Relaxed structures: Fd-3m C(110) on Fm-3m ZrO2(111)

5 cells of C(110) on 4 of ZrO2(111), with [001] along [10-1]; the film is strained by +0.9% and −1.1% in the plane and +0.1% along its normal. The learned potential PET-MAD placed the film on the substrate, for up to three pairs of terminations. DFT then relaxed up to 6 Å on each side of the interface, with the rest of the substrate held and the rest of the film rigid, and the same atoms of each slab alone.

The interface (C110H10O56Zr28), relaxed in r2SCAN+rVV10:
204
Lattice="3.5926 0 0 0 12.4452 0 0 0 48" pbc="T T F"
O 0.003 2.074 6.935
O 1.799 5.186 6.935
O 0.003 8.297 6.935
O 1.799 11.408 6.935
Zr 1.795 3.103 7.729
Zr 3.591 6.214 7.729
Zr 1.795 9.326 7.729
Zr 3.591 12.437 7.729
O 1.798 1.035 8.469
O 0.002 4.146 8.469
O 1.798 7.258 8.469
O 0.002 10.369 8.469
O 1.797 3.109 9.877
O 0.001 6.221 9.877
O 1.797 9.332 9.877
O 0.001 12.443 9.877
Zr 1.792 1.035 10.623
Zr 3.588 4.146 10.623
Zr 1.792 7.257 10.623
Zr 3.588 10.369 10.623
O 0.001 2.072 11.351
O 1.797 5.184 11.351
O 0.001 8.295 11.351
O 1.797 11.406 11.351
O 1.796 1.037 12.821
O 0 4.148 12.821
O 1.796 7.26 12.821
O 0 10.371 12.821
Zr 0 2.074 13.555
Zr 1.796 5.186 13.555
Zr 0 8.297 13.555
Zr 1.796 11.408 13.555
O 0 0 14.288
O 1.796 3.111 14.288
O 0 6.223 14.288
O 1.796 9.334 14.288
O 0 2.074 15.755
O 1.796 5.186 15.755
O 0 8.297 15.755
O 1.796 11.408 15.755
Zr 0 0 16.488
Zr 1.796 3.111 16.488
Zr 0 6.223 16.488
Zr 1.796 9.334 16.488
O 1.796 1.037 17.221
O 0 4.148 17.221
O 1.796 7.26 17.221
O 0 10.371 17.221
O 0 0 18.688
O 1.796 3.111 18.688
O 0 6.223 18.688
O 1.796 9.334 18.688
Zr 1.796 1.037 19.421
Zr 0 4.148 19.421
Zr 1.796 7.26 19.421
Zr 0 10.371 19.421
O 0 2.074 20.155
O 1.796 5.186 20.155
O 0 8.297 20.155
O 1.796 11.408 20.155
O 0.004 4.149 21.61
O 1.8 7.331 21.61
O 0.009 10.272 21.578
O 1.786 1.092 21.652
Zr 1.8 5.237 22.312
Zr 0.011 8.314 22.329
Zr 0.001 2.01 22.369
Zr 1.766 11.412 22.367
O 3.558 12.324 22.915
O 3.584 6.273 23.027
O 1.811 3.193 23.099
O 1.824 9.355 23.2
O 0.098 1.796 24.51
O 1.775 5.455 24.515
O 1.717 11.47 24.716
O 0.061 8.351 24.799
Zr 1.703 3.27 25.137
Zr 3.566 6.147 25.32
O 3.514 4.103 25.449
Zr 1.882 9.438 25.364
Zr 3.28 0.095 25.659
O 3.532 10.452 26.38
O 2.112 1.742 26.481
O 2.057 7.082 26.466
C 0.535 0.535 27.73
C 1.395 1.781 27.712
C 1.348 4.313 27.682
C 0.568 5.574 27.662
C 1.399 6.846 27.694
C 1.377 9.27 27.716
C 0.586 10.538 27.699
C 1.442 11.801 27.692
C 0.671 3.088 27.858
C 0.639 8.085 27.93
C 3.229 0.563 28.943
C 2.346 1.8 28.936
C 3.205 3.06 28.89
C 2.36 4.312 28.875
C 3.233 5.566 28.876
C 2.352 6.799 28.941
C 3.195 8.052 28.931
C 2.357 9.3 28.93
C 3.222 10.546 28.911
C 2.337 11.777 28.924
C 0.539 0.569 30.197
C 1.438 1.815 30.189
C 0.552 3.065 30.191
C 1.438 4.314 30.165
C 0.537 5.555 30.175
C 1.442 6.794 30.185
C 0.559 8.042 30.212
C 1.442 9.289 30.187
C 0.542 10.529 30.182
C 1.438 11.771 30.191
C 3.236 0.575 31.443
C 2.338 1.819 31.443
C 3.236 3.064 31.443
C 2.338 4.308 31.443
C 3.236 5.553 31.443
C 2.338 6.797 31.443
C 3.236 8.042 31.443
C 2.338 9.286 31.443
C 3.236 10.531 31.443
C 2.338 11.775 31.443
C 0.541 0.575 32.702
C 1.439 1.819 32.702
C 0.541 3.064 32.702
C 1.439 4.308 32.702
C 0.541 5.553 32.702
C 1.439 6.797 32.702
C 0.541 8.042 32.702
C 1.439 9.286 32.702
C 0.541 10.531 32.702
C 1.439 11.775 32.702
C 3.236 0.575 33.961
C 2.338 1.819 33.961
C 3.236 3.064 33.961
C 2.338 4.308 33.961
C 3.236 5.553 33.961
C 2.338 6.797 33.961
C 3.236 8.042 33.961
C 2.338 9.286 33.961
C 3.236 10.531 33.961
C 2.338 11.775 33.961
C 0.541 0.575 35.22
C 1.439 1.819 35.22
C 0.541 3.064 35.22
C 1.439 4.308 35.22
C 0.541 5.553 35.22
C 1.439 6.797 35.22
C 0.541 8.042 35.22
C 1.439 9.286 35.22
C 0.541 10.531 35.22
C 1.439 11.775 35.22
C 3.236 0.575 36.479
C 2.338 1.819 36.479
C 3.236 3.064 36.479
C 2.338 4.308 36.479
C 3.236 5.553 36.479
C 2.338 6.797 36.479
C 3.236 8.042 36.479
C 2.338 9.286 36.479
C 3.236 10.531 36.479
C 2.338 11.775 36.479
C 0.541 0.574 37.731
C 1.44 1.819 37.732
C 0.541 3.063 37.731
C 1.44 4.308 37.732
C 0.541 5.552 37.731
C 1.44 6.797 37.732
C 0.541 8.041 37.731
C 1.44 9.286 37.732
C 0.541 10.53 37.731
C 1.44 11.775 37.732
C 3.233 0.574 38.987
C 2.342 1.818 38.987
C 3.233 3.063 38.987
C 2.342 4.307 38.987
C 3.233 5.552 38.987
C 2.342 6.796 38.987
C 3.233 8.041 38.987
C 2.342 9.285 38.987
C 3.233 10.53 38.987
C 2.342 11.774 38.987
C 0.562 0.573 40.212
C 1.422 1.818 40.212
C 0.562 3.062 40.212
C 1.422 4.307 40.212
C 0.562 5.551 40.212
C 1.422 6.796 40.212
C 0.562 8.04 40.212
C 1.422 9.285 40.212
C 0.562 10.53 40.212
C 1.422 11.774 40.212
H 3.559 0.573 41.127
H 2.02 1.817 41.126
H 3.559 3.062 41.127
H 2.02 4.306 41.126
H 3.559 5.551 41.127
H 2.02 6.795 41.126
H 3.559 8.04 41.127
H 2.02 9.284 41.126
H 3.559 10.529 41.127
H 2.02 11.774 41.126
